Relaxed point defects in AlSc2Cu3O6 (P6322)

Each is one defect in a periodic cell, named by the atoms that it adds and removes. Nearby atoms may have rearranged, and its site needn't be the most stable one. Unless it was free, the lattice is the bulk crystal's, which may come from another functional.

Al in place of one Cu atom (Al9Cu23O48Sc16, charge +1, atomic moments summing to 0.7 μB), relaxed in r2SCAN:
96
Lattice="10.7284 0 0 5.3642 9.291 0 0 0 11.2928" pbc="T T T"
Al 2.951 0.025 0.002
Cu 8.852 0 -0.001
Cu 0.982 1.588 0.016
Cu 6.356 1.665 0.008
Cu 3.58 2.986 0.021
Cu 8.982 3.017 0.001
Cu 6.181 4.641 0.003
O 8.887 9.191 1.681
O 6.194 1.688 1.83
O 3.717 3.088 1.842
O 9.09 3.104 1.826
O 6.181 4.527 1.829
O 11.55 4.529 1.823
O 8.865 6.332 1.809
O 14.242 6.33 1.826
O 6.4 7.743 1.835
O 11.779 7.747 1.815
O 14.243 9.176 1.829
O 11.555 1.684 1.854
Sc 5.388 0.009 2.798
Sc 10.728 0.008 2.837
Sc 8.057 1.559 2.838
Al 5.369 3.102 2.831
Al 10.727 3.112 2.827
Sc 8.045 4.648 2.814
Sc 13.414 4.663 2.808
Sc 5.364 6.192 2.847
Sc 10.732 6.204 2.823
Al 8.048 7.733 2.82
Al 13.416 7.751 2.822
Sc 2.681 1.584 2.905
O 4.557 1.658 3.83
O 9.916 1.684 3.825
O 7.012 3.108 3.821
O 12.374 3.123 3.828
O 4.535 4.516 3.822
O 9.905 4.535 3.812
O 7.237 6.321 3.813
O 12.59 6.326 3.811
O 9.686 7.78 3.781
O 15.054 7.752 3.82
O 7.261 9.162 3.803
O 12.582 9.171 3.812
Cu 1.943 0 5.645
Cu 7.223 0 5.647
Cu 9.783 1.633 5.648
Cu 9.915 4.65 5.642
Cu 7.115 6.253 5.639
Cu 12.479 6.263 5.641
Cu 4.423 7.658 5.644
Cu 9.798 7.712 5.623
Cu 4.433 1.579 5.669
Cu 7.116 3.024 5.65
Cu 12.483 3.043 5.655
Cu 4.55 4.641 5.652
O 1.897 0.129 7.486
O 7.217 0.118 7.481
O 4.32 1.51 7.511
O 9.687 1.539 7.472
O 1.873 2.972 7.479
O 7.224 2.963 7.48
O 4.54 4.756 7.481
O 9.899 4.774 7.47
O 7.009 6.171 7.467
O 12.376 6.181 7.471
O 4.552 7.608 7.468
O 9.919 7.632 7.463
Sc 10.727 3.097 8.448
Sc 8.043 7.712 8.395
Al 8.051 1.54 8.471
Al 2.681 1.558 8.468
Sc 5.367 3.087 8.468
Sc 2.682 4.644 8.479
Sc 8.048 4.626 8.483
Al 5.362 6.181 8.467
Al 10.733 6.188 8.461
Sc 13.42 7.731 8.455
Sc 5.367 9.286 8.452
Sc 10.752 9.282 8.494
O 9.08 6.202 9.449
O 6.192 7.611 9.442
O 8.88 0.116 9.462
O 1.034 1.55 9.456
O 6.413 1.544 9.478
O 3.501 2.955 9.483
O 8.877 2.962 9.467
O 6.185 4.763 9.469
O 11.544 4.764 9.463
O 3.726 6.188 9.467
O 11.558 7.603 9.462
O 3.522 0.097 9.613
Cu 11.537 4.65 11.289
Cu 8.946 6.274 11.272
Cu 14.342 6.281 11.291
Cu 11.729 7.624 11.283
Cu 6.35 7.716 11.277

One interstitial Cu atom (Al16Cu49O96Sc32, charge +1), loosely relaxed in r2SCAN:
193
Lattice="13.4105 -4.6455 0 2.6821 13.9366 0 8.0463 4.6455 11.2928" pbc="T T T"
Cu 8.982 -3.024 0.001
Cu 8.858 0.004 0.005
Cu 6.262 1.567 0.002
Cu 11.661 1.63 0.005
Cu 3.618 3.016 0.014
Cu 8.989 3.028 0.011
Cu 14.346 3.02 0.002
Cu 11.53 4.65 0.008
Cu 6.172 4.653 0.01
Cu 3.619 6.271 0
Cu 8.982 6.268 0.01
Cu 14.372 6.262 0.009
Cu 6.303 7.664 0.004
Cu 11.66 7.669 0.006
Cu 3.473 9.293 0.002
Cu 8.856 9.287 0.003
Cu 14.233 9.289 0.021
Cu 6.311 10.906 0.008
Cu 1.662 0.076 0.681
O 14.231 -2.964 1.822
O 11.774 -1.546 1.824
O 8.871 -0.126 1.831
O 14.228 -0.128 1.822
O 6.176 1.663 1.834
O 11.547 1.675 1.832
O 3.709 3.076 1.845
O 9.083 3.102 1.838
O 14.447 3.094 1.83
O 6.183 4.513 1.837
O 11.547 4.521 1.835
O 3.503 6.317 1.829
O 8.866 6.314 1.837
O 14.243 6.32 1.837
O 6.401 7.739 1.832
O 11.775 7.745 1.833
O 3.502 9.164 1.831
O 8.872 9.163 1.83
O 6.181 10.968 1.836
O 11.547 10.964 1.826
O 3.715 12.373 1.824
O 9.079 12.394 1.827
O 6.196 13.813 1.818
O 14.264 9.162 1.85
Al 13.399 -1.53 2.836
Sc 10.728 0.004 2.828
Sc 13.405 1.55 2.83
Sc 8.048 1.554 2.823
Al 5.367 3.096 2.827
Al 10.725 3.1 2.83
Al 16.09 3.09 2.824
Sc 8.047 4.646 2.838
Sc 13.401 4.644 2.821
Sc 2.681 4.654 2.815
Sc 5.368 6.187 2.832
Sc 10.725 6.193 2.83
Al 8.047 7.738 2.823
Al 13.409 7.739 2.827
Sc 5.366 9.277 2.824
Sc 10.731 9.284 2.828
Sc 8.055 10.831 2.82
Sc 13.401 10.844 2.808
Al 10.731 12.387 2.82
Sc 2.698 1.578 2.918
Sc 16.083 6.167 2.856
Sc 16.056 9.293 2.941
Al 5.386 12.352 2.862
Sc 8.069 13.932 2.853
O 15.04 -1.539 3.83
O 12.586 -0.123 3.824
O 4.554 1.671 3.839
O 9.906 1.672 3.816
O 15.271 1.667 3.818
O 7.005 3.092 3.821
O 12.372 3.098 3.816
O 4.532 4.512 3.821
O 9.906 4.521 3.834
O 15.265 4.508 3.82
O 7.223 6.32 3.823
O 12.592 6.317 3.817
O 4.322 7.74 3.818
O 9.689 7.745 3.817
O 15.048 7.728 3.845
O 17.966 9.144 3.816
O 7.224 9.164 3.81
O 12.598 9.17 3.818
O 4.542 10.958 3.829
O 9.908 10.966 3.813
O 15.267 10.982 3.833
O 7.012 12.386 3.827
O 12.375 12.385 3.813
O 9.914 13.807 3.819
Cu 9.793 1.621 5.644
Cu 15.155 1.621 5.649
Cu 12.469 3.011 5.643
Cu 17.84 3.015 5.649
Cu 15.297 4.634 5.647
Cu 7.106 6.257 5.649
Cu 12.469 6.275 5.644
Cu 9.802 7.668 5.642
Cu 7.234 9.298 5.636
Cu 9.792 10.915 5.644
Cu 12.477 12.309 5.644
Cu 9.927 13.928 5.647
Cu 12.601 0.002 5.655
Cu 7.11 3.027 5.652
Cu 4.557 4.641 5.653
Cu 9.92 4.646 5.669
Cu 17.835 6.263 5.66
Cu 15.146 7.657 5.674
Cu 12.606 9.292 5.65
Cu 17.98 9.278 5.655
Cu 15.149 10.926 5.664
Cu 7.118 12.312 5.658
Cu 17.832 12.324 5.662
Cu 7.118 15.563 5.667
O 17.955 0.125 7.483
O 15.054 1.551 7.479
O 7.225 2.979 7.48
O 12.582 2.957 7.469
O 17.959 2.972 7.478
O 9.905 4.776 7.507
O 15.291 4.773 7.47
O 7.004 6.171 7.476
O 12.368 6.209 7.471
O 17.736 6.2 7.486
O 9.924 7.624 7.467
O 15.271 7.618 7.496
O 7.21 9.438 7.46
O 12.589 9.415 7.481
O 17.951 9.417 7.481
O 9.686 10.836 7.473
O 15.056 10.837 7.489
O 20.419 10.84 7.489
O 7.223 12.269 7.484
O 12.591 12.26 7.473
O 17.953 12.264 7.486
O 9.901 14.063 7.473
O 15.272 14.06 7.484
O 12.374 15.479 7.47
Sc 13.42 4.644 8.41
Sc 8.039 7.753 8.395
Al 10.725 15.477 8.45
Al 13.412 1.547 8.475
Al 18.776 1.547 8.476
Sc 10.731 3.093 8.474
Sc 16.098 3.094 8.475
Sc 8.047 4.644 8.503
Sc 18.772 4.65 8.475
Al 10.733 6.203 8.483
Al 16.095 6.194 8.483
Sc 13.41 7.744 8.487
Sc 18.774 7.745 8.485
Sc 10.728 9.294 8.473
Sc 16.094 9.292 8.488
Sc 21.455 9.29 8.481
Al 8.043 10.844 8.471
Al 13.409 10.839 8.475
Al 18.774 10.841 8.479
Sc 10.727 12.385 8.46
Sc 16.093 12.389 8.485
Sc 21.457 12.39 8.477
Sc 13.411 13.932 8.466
Sc 18.776 13.938 8.475
O 19.599 0.126 9.484
O 17.135 1.55 9.469
O 14.227 2.984 9.459
O 19.608 2.976 9.456
O 11.593 4.767 9.457
O 16.916 4.77 9.472
O 9.066 6.241 9.456
O 14.443 6.177 9.465
O 19.815 6.192 9.472
O 11.545 7.618 9.479
O 16.912 7.615 9.479
O 8.859 9.413 9.454
O 14.23 9.419 9.476
O 19.597 9.42 9.475
O 11.763 10.841 9.467
O 17.134 10.839 9.475
O 8.871 12.26 9.469
O 14.227 12.264 9.47
O 19.596 12.265 9.472
O 11.547 14.054 9.464
O 16.917 14.068 9.471
O 9.087 15.48 9.471
O 14.448 15.483 9.473
O 11.541 16.871 9.46
Cu 8.802 6.672 11.241
Cu 19.726 3.037 11.283
Cu 14.306 3.081 11.289
Cu 11.93 4.63 11.264
Cu 22.243 4.658 11.283
Cu 11.527 16.622 11.283

Sc in place of one Cu atom (Al16Cu47O96Sc33, charge +2), loosely relaxed in r2SCAN:
192
Lattice="13.4105 -4.6455 0 2.6821 13.9366 0 8.0463 4.6455 11.2928" pbc="T T T"
Cu 8.979 -3.021 0.004
Cu 11.659 -1.623 0.002
Cu 14.204 0.007 0.005
Cu 6.367 1.681 -0.001
Cu 0.665 1.97 0.023
Cu 3.601 3.035 0.024
Cu 6.178 4.648 0.005
Cu 11.537 4.646 0
Cu 3.616 6.274 0.001
Cu 8.984 6.27 0.007
Cu 14.344 6.26 -0.001
Cu 6.303 7.662 0.006
Cu 11.665 7.664 0.012
Cu 8.861 9.29 0.008
Cu 14.209 9.299 0.006
O 3.445 -0.052 1.711
O 14.286 -2.973 1.835
O 11.78 -1.55 1.828
O 8.867 -0.119 1.822
O 14.229 -0.124 1.831
O 6.188 1.7 1.816
O 11.554 1.685 1.82
O 3.696 3.074 1.845
O 9.086 3.111 1.825
O 14.451 3.108 1.823
O 6.176 4.534 1.833
O 11.551 4.534 1.831
O 3.504 6.33 1.827
O 8.87 6.333 1.836
O 14.234 6.332 1.826
O 6.404 7.75 1.831
O 11.769 7.752 1.839
O 3.502 9.18 1.82
O 8.869 9.175 1.836
O 14.243 9.181 1.833
O 6.181 10.991 1.806
O 11.556 10.97 1.834
O 3.736 12.441 1.763
O 9.089 12.387 1.811
Sc 5.375 0.013 2.749
Al 13.405 -1.524 2.847
Sc 10.724 0.014 2.811
Sc 8.05 1.561 2.823
Sc 13.408 1.565 2.827
Al 5.37 3.108 2.823
Al 10.728 3.108 2.818
Al 16.09 3.108 2.822
Sc 2.682 4.674 2.816
Sc 8.05 4.655 2.821
Sc 13.408 4.653 2.824
Sc 5.366 6.207 2.84
Sc 10.727 6.205 2.836
Sc 16.084 6.192 2.833
Al 8.048 7.752 2.831
Al 13.408 7.751 2.828
Sc 5.366 9.291 2.815
Sc 10.727 9.297 2.835
Sc 8.053 10.848 2.828
Sc 13.402 10.849 2.839
Al 5.367 12.391 2.822
Al 10.728 12.397 2.821
Sc 16.074 9.31 2.855
Sc 2.687 1.588 3.007
O 15.037 -1.506 3.848
O 12.579 -0.11 3.82
O 4.58 1.662 3.826
O 9.909 1.679 3.807
O 15.271 1.686 3.818
O 7.01 3.108 3.817
O 12.372 3.108 3.815
O 4.532 4.517 3.819
O 9.906 4.525 3.822
O 15.275 4.535 3.818
O 7.225 6.328 3.823
O 12.598 6.325 3.832
O 15.062 7.749 3.817
O 4.321 7.762 3.817
O 9.689 7.756 3.835
O 17.952 9.146 3.814
O 7.218 9.182 3.817
O 12.596 9.172 3.825
O 4.54 10.985 3.793
O 9.904 10.978 3.819
O 15.284 10.98 3.824
O 6.999 12.438 3.773
O 12.37 12.406 3.818
O 9.88 13.819 3.794
Cu 9.785 1.606 5.628
Cu 15.157 1.622 5.648
Cu 7.113 3.015 5.644
Cu 12.492 3.03 5.641
Cu 17.843 3.02 5.646
Cu 9.927 4.656 5.65
Cu 17.835 6.273 5.628
Cu 15.16 7.658 5.646
Cu 7.24 9.285 5.646
Cu 9.788 10.912 5.646
Cu 7.108 12.334 5.616
Cu 12.475 12.309 5.646
Cu 9.896 13.933 5.627
Cu 12.595 0.002 5.652
Cu 4.558 4.636 5.651
Cu 15.274 4.642 5.652
Cu 12.478 6.249 5.666
Cu 7.115 6.268 5.652
Cu 9.788 7.655 5.664
Cu 12.605 9.278 5.654
Cu 17.973 9.266 5.65
Cu 15.157 10.917 5.655
Cu 17.827 12.335 5.674
Cu 7.133 15.548 5.655
O 17.96 0.111 7.483
O 15.058 1.526 7.477
O 7.232 2.953 7.476
O 12.618 2.975 7.47
O 17.966 2.955 7.475
O 9.91 4.78 7.487
O 15.251 4.762 7.483
O 12.368 6.148 7.508
O 7.022 6.181 7.484
O 17.733 6.176 7.457
O 9.903 7.588 7.502
O 15.269 7.603 7.473
O 7.235 9.389 7.477
O 12.581 9.393 7.483
O 17.949 9.408 7.476
O 9.689 10.81 7.475
O 15.052 10.825 7.483
O 20.419 10.829 7.48
O 7.228 12.247 7.452
O 12.591 12.243 7.475
O 17.955 12.254 7.494
O 9.9 14.044 7.461
O 15.263 14.055 7.482
O 12.359 15.445 7.454
Sc 10.736 3.048 8.328
Sc 8.032 4.62 8.441
Al 10.739 6.188 8.449
Al 13.417 1.531 8.472
Al 18.777 1.533 8.474
Sc 16.1 3.082 8.452
Sc 13.431 4.626 8.522
Sc 18.771 4.639 8.463
Al 16.099 6.183 8.464
Sc 8.041 7.736 8.467
Sc 13.423 7.729 8.464
Sc 18.774 7.727 8.458
Sc 10.73 9.282 8.479
Sc 16.093 9.278 8.477
Al 8.045 10.828 8.464
Al 13.41 10.822 8.473
Al 18.774 10.827 8.477
Sc 10.725 12.368 8.451
Sc 16.094 12.374 8.477
Sc 21.447 12.37 8.477
Sc 8.041 13.918 8.462
Sc 13.412 13.903 8.481
Sc 18.778 13.923 8.485
Al 10.721 15.454 8.453
O 19.613 0.11 9.47
O 17.138 1.54 9.468
O 14.241 2.946 9.467
O 19.6 2.959 9.471
O 16.917 4.758 9.455
O 14.457 6.186 9.473
O 19.817 6.181 9.455
O 11.547 7.579 9.496
O 16.92 7.602 9.459
O 8.868 9.398 9.473
O 14.226 9.399 9.47
O 19.597 9.4 9.461
O 11.763 10.824 9.469
O 17.131 10.823 9.472
O 8.867 12.248 9.457
O 14.229 12.246 9.472
O 19.6 12.247 9.477
O 11.544 14.047 9.458
O 16.91 14.052 9.473
O 9.094 15.469 9.465
O 14.431 15.494 9.451
O 11.585 16.892 9.456
O 11.512 4.715 9.57
O 9.129 6.111 9.567
Cu 14.415 2.966 11.284
Cu 16.9 4.646 11.285
Sc 10.558 4.796 11.28
Cu 19.707 6.279 11.284
Cu 17.031 7.664 11.289
Cu 22.39 7.667 11.287
Cu 11.524 13.929 11.285
Cu 14.325 15.528 11.275
Cu 11.526 16.716 11.273
